Relaxed surfaces of SrLaCuS3 (Pnma)

Miller indices refer to the conventional cell with roughly a = 8.2 Å, b = 4.1 Å, c = 15.9 Å. A slab's termination, or an adsorbate's site, needn't be the most stable one. Unless it was free, the lattice is the bulk crystal's, which may come from another functional.

A (210) slab (16 Cu, 16 La, 48 S and 16 Sr atoms), relaxed in r2SCAN:
96
Lattice="11.6085 0 0 0 15.897 0 0 0 27.2718" pbc="T T F"
S 0.101 11.255 8.06
S 5.905 12.591 8.06
Sr 8.738 11.489 8.247
Sr 2.934 12.357 8.247
Cu 5.621 10.372 8.35
Cu 11.425 13.473 8.35
S 3.577 9.498 8.581
S 9.381 14.347 8.581
La 0.927 8.563 8.855
La 6.731 15.282 8.855
S 7.263 9.086 9.146
S 1.458 14.76 9.146
S 4.449 0.984 9.202
S 10.253 6.965 9.202
Cu 6.055 2.357 9.947
Cu 0.251 5.592 9.947
La 10.989 0.53 10.014
S 8.173 1.571 10.02
S 2.369 6.377 10.02
La 5.185 7.418 10.014
S 11.46 3.387 10.147
S 5.656 4.562 10.147
Sr 2.878 3.402 10.365
Sr 8.682 4.546 10.365
Cu 2.954 10.081 10.802
Cu 8.759 13.765 10.802
Sr 5.995 11.45 11.116
Sr 0.19 12.395 11.116
S 8.979 11.476 11.163
S 3.175 12.369 11.163
La 9.46 8.588 11.451
S 0.734 9.492 11.49
S 6.538 14.353 11.49
La 3.656 15.258 11.451
S 1.448 0.988 12.169
S 7.252 6.961 12.169
S 4.379 8.978 12.241
S 10.183 14.868 12.241
La 7.918 0.727 12.85
La 2.114 7.222 12.85
S 5.103 1.53 13.011
S 10.907 6.418 13.011
Sr 11.433 3.453 13.244
S 8.44 3.565 13.179
S 2.636 4.383 13.179
Sr 5.629 4.495 13.244
Cu 2.934 2.088 13.568
Cu 8.738 5.86 13.568
Cu 11.569 10.037 13.704
Cu 5.764 13.809 13.704
Sr 3.069 11.402 14.028
Sr 8.873 12.444 14.028
S 6.063 11.514 14.092
S 0.258 12.332 14.092
S 9.4 9.479 14.26
S 3.595 14.367 14.26
La 6.585 8.675 14.421
La 0.78 15.17 14.421
S 10.123 1.029 15.031
S 4.319 6.919 15.031
S 1.446 8.936 15.103
S 7.25 14.909 15.103
La 5.042 0.639 15.821
S 2.16 1.544 15.782
S 7.964 6.405 15.782
La 10.846 7.309 15.821
S 5.523 3.528 16.109
S 11.327 4.421 16.109
Sr 8.508 3.502 16.156
Sr 2.704 4.447 16.156
Cu 11.548 2.132 16.47
Cu 5.744 5.816 16.47
Sr 0.016 11.351 16.907
Sr 5.821 12.495 16.907
S 3.042 11.335 17.125
S 8.847 12.51 17.125
La 3.514 8.479 17.258
S 6.329 9.52 17.252
Cu 8.448 10.305 17.325
Cu 2.643 13.54 17.325
S 0.525 14.326 17.252
La 9.318 15.367 17.258
S 7.24 1.137 18.126
S 1.436 6.811 18.126
S 10.054 8.932 18.069
S 4.249 14.913 18.069
La 1.967 0.615 18.417
La 7.771 7.334 18.417
S 10.926 1.55 18.691
S 5.121 6.399 18.691
Cu 8.882 2.424 18.922
Cu 3.077 5.525 18.922
Sr 5.765 3.54 19.025
Sr 11.569 4.408 19.025
S 2.793 3.306 19.212
S 8.597 4.642 19.212

A (001) slab (4 Cu, 4 La, 12 S and 4 Sr atoms), relaxed in r2SCAN with the first 9 atoms held:
24
Lattice="4.11 0 0 0 8.197 0 0 0 30.2378" pbc="T T F"
La 3.082 6.1 13.011
S 3.082 1.03 13.372
S 1.027 4.141 13.904
Cu 3.082 3.09 14.469
Sr 1.027 0.737 15.769
S 3.082 6.74 15.856
S 3.082 2.642 16.781
Sr 1.027 4.836 16.868
Cu 3.082 7.189 18.167
S 1.027 5.525 7.874
Sr 3.082 3.46 8.031
S 1.027 1.456 8.726
Sr 3.082 7.432 8.911
Cu 1.027 5.125 10.169
S 3.082 4.051 10.847
S 1.027 7.169 11.294
La 1.027 2.069 11.653
S 1.027 0.028 18.765
S 3.082 5.109 19.219
La 3.082 2.068 19.704
La 1.027 6.155 20.861
S 1.027 3.082 21.386
S 3.082 8.003 21.929
Cu 1.027 0.889 21.979

A (101) slab (8 Cu, 8 La, 24 S and 8 Sr atoms), relaxed in r2SCAN:
48
Lattice="4.11 0 0 0 17.8859 0 0 0 32.0391" pbc="T T F"
Sr 1.027 8.248 8.302
S 3.082 10.097 8.934
S 3.082 6.338 9.228
S 3.082 13.816 10.111
Cu 3.082 8.381 10.574
Sr 1.027 11.426 10.718
La 1.027 15.673 10.74
La 1.027 5.465 11.124
S 1.027 2.81 11.574
S 3.082 17.459 11.634
S 1.027 8.448 11.713
Cu 1.027 0.61 12.176
Cu 3.082 13.645 12.425
S 3.082 11.405 13.002
S 3.082 5.709 13.19
S 1.027 14.633 13.266
Sr 3.082 2.726 13.677
La 3.082 8.612 13.87
Cu 1.027 5.65 14.357
S 1.027 0.479 14.61
La 3.082 16.388 14.562
Sr 1.027 12.3 15.082
S 1.027 7.586 15.631
S 1.027 3.781 15.724
S 3.082 14.105 16.315
S 3.082 10.3 16.408
Sr 3.082 5.586 16.957
S 3.082 17.407 17.429
La 1.027 1.498 17.477
Cu 3.082 12.236 17.682
La 1.027 9.274 18.169
Sr 1.027 15.16 18.363
S 3.082 3.253 18.773
S 1.027 12.177 18.849
S 1.027 6.481 19.037
Cu 1.027 4.241 19.614
Cu 3.082 17.276 19.863
S 3.082 9.438 20.326
S 1.027 0.427 20.405
S 3.082 15.076 20.465
La 3.082 12.421 20.916
La 3.082 2.213 21.299
Sr 3.082 6.46 21.322
Cu 1.027 9.505 21.465
S 1.027 4.07 21.928
S 1.027 11.548 22.811
S 1.027 7.789 23.105
Sr 3.082 9.638 23.737

A (214) slab (20 Cu, 20 La, 60 S and 20 Sr atoms), relaxed in r2SCAN:
120
Lattice="11.6085 0 0 0.0325 19.6843 0 0 0 28.4833" pbc="T T F"
S 5.505 14.323 7.748
S 7.58 11.118 7.898
Sr 8.412 14.076 7.959
S 9.662 7.633 8.272
S 11.334 15.081 8.336
Sr 2.823 15.115 8.587
La 7.076 8.601 8.733
Cu 5.987 16.145 8.912
S 4.453 17.781 9.026
S 8.146 16.697 9.344
La 6.784 19.161 9.604
S 9.411 0.394 9.819
Cu 8.766 6.249 9.763
La 10.989 17.469 9.809
Sr 5.454 12.421 9.937
S 4.547 9.226 10.027
Cu 8.348 11.11 9.957
Cu 11.483 1.08 10.142
S 2.546 12.568 10.077
S 1.54 19.264 10.168
S 6.632 5.838 10.255
S 5.993 2.078 10.59
La 10.88 8.48 10.598
Sr 3.047 1.991 10.774
S 8.468 13.179 10.761
Sr 11.49 13.406 10.826
Sr 8.89 3.026 11.109
S 0.327 2.98 11.23
La 4.128 6.738 11.164
S 8.171 9.274 11.265
S 1.513 15.923 11.331
S 10.171 5.915 11.47
Cu 5.832 4.113 11.68
S 5.119 14.992 11.667
Cu 2.959 14.112 11.764
La 3.731 17.625 11.759
Cu 5.874 9.406 11.908
Cu 8.865 19.279 11.969
La 7.943 15.709 12.065
S 1.62 7.616 12.23
Sr 2.738 10.688 12.317
S 6.608 18.389 12.33
S 11.343 10.715 12.382
S 10.212 17.496 12.558
S 3.65 4.253 12.722
S 5.562 11.46 12.929
Sr 0.253 0.395 13.046
La 8.018 6.893 13.017
La 0.806 4.997 13.158
S 3.234 0.492 13.258
Sr 8.572 11.525 13.261
S 9.041 1.29 13.544
S 5.204 7.655 13.495
Sr 6.032 1.341 13.558
S 7.202 4.227 13.602
S 10.218 14.16 13.607
S 2.241 13.258 13.877
Cu 0.071 12.401 14.036
La 0.843 15.937 14.132
Cu 2.91 7.714 14.207
Cu 2.943 2.554 14.276
La 5.043 14.017 14.351
Cu 5.815 17.553 14.447
S 3.645 16.695 14.606
S 10.259 6.042 14.881
Sr 11.429 8.928 14.925
S 8.42 8.979 14.939
S 7.276 15.793 14.877
S 0.649 2.614 14.988
S 2.619 9.777 15.225
Sr 8.922 18.428 15.223
La 5.047 5.271 15.326
Sr 5.6 9.874 15.437
La 9.444 3.376 15.466
S 0.324 18.493 15.554
S 2.203 6.015 15.761
S 7.282 12.457 15.925
S 6.151 19.238 16.101
S 10.886 11.565 16.153
Sr 3.147 19.265 16.167
S 4.233 2.652 16.253
La 9.551 14.244 16.418
Cu 8.629 10.675 16.514
Cu 11.588 0.863 16.575
La 2.155 12.328 16.724
Cu 2.927 15.841 16.719
Cu 0.021 6.156 16.803
S 0.767 14.961 16.817
S 7.29 4.354 17.013
S 9.291 0.995 17.218
S 4.373 14.03 17.152
La 1.725 3.531 17.319
S 5.526 7.289 17.253
Sr 8.572 7.243 17.375
Sr 2.806 8.277 17.709
Sr 6.004 16.547 17.657
S 9.026 16.774 17.722
La 6.581 1.789 17.885
S 11.468 8.191 17.893
S 10.83 4.431 18.228
Cu 5.979 9.188 18.341
S 4.345 10.689 18.315
S 3.34 17.386 18.407
S 1.306 1.042 18.456
Sr 0.432 17.532 18.546
Cu 9.146 18.843 18.526
Cu 8.696 4.02 18.72
S 8.05 9.875 18.664
La 6.505 12.484 18.674
La 10.71 10.792 18.879
S 9.348 13.257 19.14
S 1.432 12.172 19.457
Cu 11.507 13.808 19.571
La 10.386 1.668 19.75
Sr 3.063 14.839 19.896
S 6.16 14.872 20.147
S 7.799 2.636 20.211
Sr 9.082 15.877 20.524
S 9.914 18.835 20.585
S 0.381 15.631 20.735

A (311) slab (20 Cu, 20 La, 60 S and 20 Sr atoms), relaxed in r2SCAN with the first 50 atoms held:
120
Lattice="14.806 0 0 3.4226 16.0591 0 0 0 28.8741" pbc="T T F"
S 3.472 4.051 12.044
S 10.219 12.975 12.325
S 6.013 6.884 12.562
Sr 12.984 11.909 12.625
Sr 6.398 3.867 12.715
Cu 3.72 6.287 12.742
S 5.419 15.404 12.879
S 11.705 1.942 13.004
La 8.809 7.697 13.177
S 11.111 9.411 13.17
Cu 9.412 2.464 13.344
S 9.163 4.806 13.302
S 15.91 11.898 13.32
Cu 15.662 14.239 13.278
La 10.573 15.715 13.256
La 14.501 0.988 13.366
La 16.265 9.007 13.445
S 13.963 7.293 13.451
S 13.369 14.762 13.618
S 4.849 1.299 13.743
Cu 6.548 10.417 13.88
Sr 3.87 12.837 13.907
Sr 12.09 4.794 13.997
S 4.255 9.82 14.06
S 14.855 3.729 14.297
S 6.796 12.653 14.577
S 2.591 6.561 14.815
Sr 9.562 11.587 14.878
Sr 2.975 3.545 14.967
Cu 15.103 5.964 14.994
S 16.803 15.082 15.131
S 8.282 1.619 15.257
La 5.386 7.375 15.429
S 7.688 9.088 15.423
Cu 12.239 13.917 15.53
La 7.151 15.393 15.508
La 11.078 0.666 15.618
Cu 5.989 2.142 15.596
S 5.741 4.484 15.554
S 12.488 11.575 15.572
S 10.54 6.971 15.704
La 12.842 8.684 15.697
S 9.946 14.44 15.87
S 1.426 0.977 15.995
Cu 3.125 10.095 16.132
Sr 8.667 4.472 16.249
Sr 15.253 12.514 16.16
S 15.638 9.498 16.312
S 11.433 3.406 16.549
S 3.373 12.331 16.83
S 17.095 13.842 7.845
Sr 4.919 12.879 8.167
S 7.815 12.483 8.589
S 5.996 8.316 8.899
La 14.041 0.262 8.95
S 11.683 1.879 9.187
La 8.358 9.68 9.161
Cu 7.458 14.643 9.182
S 5.404 15.526 9.166
S 11.033 10.429 9.533
Sr 10.509 13.41 9.473
Cu 13.075 11.289 9.771
S 13.388 13.522 9.94
Sr 16.167 12.416 10.243
S 9.345 7.115 10.323
Cu 13.125 3.059 10.485
Sr 10.077 4.125 10.528
Cu 7.079 7.169 10.538
S 8.87 15.716 10.524
S 14.494 9.857 10.745
S 15.214 2.258 10.797
S 12.689 5.261 10.91
S 4.374 12.13 10.91
La 12.322 8.141 10.965
Cu 4.328 14.503 11.041
La 10.609 0.072 11.101
La 3.207 1.268 11.186
S 2.517 7.632 11.255
La 4.816 9.198 11.267
S 8.28 1.732 11.446
S 16.807 15.084 11.42
Cu 10.014 10.749 11.638
Sr 15.581 5.129 11.713
Sr 7.242 13.085 11.701
S 7.705 10.165 11.851
S 13.946 6.216 17.023
Sr 14.409 3.297 17.173
Cu 11.638 5.633 17.236
Sr 6.071 11.253 17.161
S 13.372 14.649 17.428
S 4.844 1.297 17.454
La 2.029 7.183 17.607
S 4.328 8.749 17.619
La 3.639 15.113 17.688
La 7.62 0.25 17.773
Cu 2.517 1.879 17.833
La 9.329 8.241 17.909
S 2.471 4.251 17.965
S 8.963 11.12 17.964
S 7.157 6.524 18.129
S 6.437 14.123 18.077
S 12.781 0.665 18.35
Cu 14.572 9.213 18.337
Sr 11.574 12.256 18.346
Cu 8.527 13.323 18.389
Sr 5.485 3.965 18.631
S 12.307 9.266 18.551
S 8.263 2.859 18.934
Cu 8.577 5.093 19.103
S 10.618 5.953 19.341
Sr 11.142 2.971 19.401
S 1.442 0.856 19.708
Cu 14.193 1.738 19.692
La 13.293 6.701 19.713
S 9.968 14.502 19.687
La 4.187 0.061 19.924
S 15.655 8.066 19.975
S 13.836 3.898 20.285
Sr 1.926 3.502 20.707
S 4.557 2.539 21.029

A (011) slab (12 Cu, 12 La, 36 S and 12 Sr atoms), relaxed in r2SCAN:
72
Lattice="8.197 0 0 0 16.4197 0 0 0 27.8527" pbc="T T F"
Sr 0.576 5.066 8.087
Sr 3.522 13.276 8.087
S 7.98 7.931 8.372
S 4.316 16.141 8.372
S 1.011 2.173 8.822
S 3.087 10.383 8.822
La 6.199 1.689 9.265
La 6.096 9.899 9.265
S 6.555 4.517 9.705
Cu 6.6 6.767 9.691
S 5.741 12.726 9.705
Cu 5.695 14.977 9.691
Cu 2.714 3.234 9.854
Cu 1.384 11.444 9.854
S 2.537 5.487 10.008
S 1.561 13.697 10.008
La 2.166 0.095 10.509
La 1.933 8.305 10.509
S 5.022 7.914 10.783
S 7.273 16.124 10.783
S 4.153 2.19 11.272
S 8.142 10.4 11.272
Sr 0.564 4.135 11.891
Sr 3.534 12.345 11.891
Sr 4.767 5.114 11.99
Sr 7.528 13.324 11.99
S 0.017 6.953 12.592
S 4.081 15.163 12.592
S 1.031 1.247 13.011
S 3.067 9.457 13.011
La 6.088 0.822 13.225
La 6.208 9.032 13.225
Cu 3.035 2.297 13.467
Cu 1.063 10.507 13.467
S 6.668 3.659 13.864
S 5.628 11.869 13.864
S 2.569 4.551 13.989
S 1.529 12.761 13.989
Cu 7.134 5.913 14.385
Cu 5.162 14.123 14.385
La 1.989 7.388 14.628
La 2.109 15.598 14.628
S 5.13 6.963 14.841
S 7.166 15.172 14.841
S 4.116 1.257 15.26
S 8.18 9.467 15.26
Sr 0.669 3.096 15.862
Sr 3.43 11.306 15.862
Sr 4.663 4.075 15.962
Sr 7.633 12.285 15.962
S 0.055 6.019 16.58
S 4.044 14.229 16.58
S 0.924 0.295 17.069
S 3.175 8.505 17.069
La 6.264 8.115 17.344
La 6.031 16.324 17.344
S 6.636 2.722 17.844
S 5.66 10.932 17.844
Cu 6.813 4.976 17.998
Cu 5.483 13.185 17.998
S 2.456 3.693 18.148
S 1.642 11.903 18.148
Cu 2.502 1.443 18.161
Cu 1.597 9.653 18.161
La 2.101 6.52 18.588
La 1.998 14.73 18.588
S 5.11 6.037 19.03
S 7.186 14.247 19.03
S 3.881 0.279 19.481
S 0.217 8.489 19.481
Sr 4.675 3.144 19.766
Sr 7.621 11.354 19.766

A (211) slab (16 Cu, 16 La, 48 S and 16 Sr atoms), relaxed in r2SCAN:
96
Lattice="11.6085 0 0 2.9103 16.1598 0 0 0 26.6827" pbc="T T F"
S 9.977 2.658 7.83
S 5.915 12.867 8.452
La 5.065 2.451 8.591
S 2.413 2.994 8.644
S 9.38 10.991 8.647
Cu 11.418 11.919 8.572
Cu 11.829 3.652 8.657
Sr 2.915 13.036 8.679
S 11.698 14.153 8.653
La 6.715 10.068 8.781
Sr 8.761 13.821 8.79
S 4.42 8.49 8.854
Cu 5.658 15.004 9.087
S 5.635 4.976 9.22
S 13.052 10.518 9.152
Sr 8.695 4.783 9.336
S 11.45 5.88 9.3
Sr 2.782 5.86 9.524
La 9.732 0.673 9.643
S 8.111 7.739 9.621
S 3.615 15.708 9.624
La 10.986 8.707 9.702
S 4.416 0.055 9.942
Cu 5.88 7.145 10.016
S 7.262 2.053 10.519
Cu 8.75 11.218 10.943
La 2.106 1.566 11.198
La 3.643 9.642 11.313
S 6.53 10.538 11.543
Sr 11.783 12.551 11.48
S 10.952 2.397 11.641
S 3.161 12.505 11.553
S 1.469 7.867 11.706
S 8.926 13.428 11.661
Sr 5.942 13.456 11.68
Cu 2.903 14.843 11.689
S 2.669 4.34 12.099
Cu 8.73 2.823 12.205
Sr 5.665 4.251 12.203
S 10.195 9.899 12.16
S 8.477 5.165 12.28
Sr 11.471 5.256 12.346
S 5.15 7.22 12.352
S 12.331 15.298 12.407
La 6.614 0.01 12.476
La 7.98 8.039 12.485
Cu 2.979 6.533 12.869
S 4.389 15.694 13.286
S 4.341 1.509 13.397
Cu 5.752 10.669 13.813
La 10.815 1.033 14.206
La 12.359 9.164 14.198
S 8.008 1.904 14.276
S 3.58 9.982 14.331
Sr 8.868 11.946 14.336
S 11.862 12.037 14.403
S 10.144 7.303 14.522
Sr 3.065 12.951 14.48
Cu 11.609 14.379 14.477
S 6.062 12.862 14.584
Cu 5.828 2.359 14.993
Sr 2.789 3.746 15.003
S 11.413 3.774 15.022
S 7.262 9.335 14.977
S 9.387 14.805 15.041
S 5.57 4.697 15.13
S 2.201 6.665 15.139
Sr 8.556 4.651 15.202
La 5.087 7.56 15.37
La 6.625 15.636 15.484
Cu 11.589 5.984 15.74
S 13.077 15.15 16.163
S 1.404 0.987 16.741
Cu 2.85 10.057 16.667
La 7.697 0.37 17.04
La 9.354 8.495 16.981
S 5.115 1.494 17.058
S 12.228 9.463 17.062
Sr 5.948 11.342 17.159
Sr 11.644 12.419 17.347
S 8.889 11.322 17.383
S 7.287 6.685 17.531
S 3.095 12.226 17.463
Cu 3.073 2.199 17.596
S 4.311 8.712 17.829
Sr 11.578 3.381 17.892
La 2.015 7.134 17.901
S 8.642 3.049 18.03
Sr 5.816 4.166 18.004
S 10.959 6.211 18.035
Cu 8.511 13.55 18.025
S 6.317 14.209 18.039
Cu 8.921 5.283 18.111
La 3.666 14.751 18.092
S 2.816 4.336 18.231
S 10.363 14.544 18.853
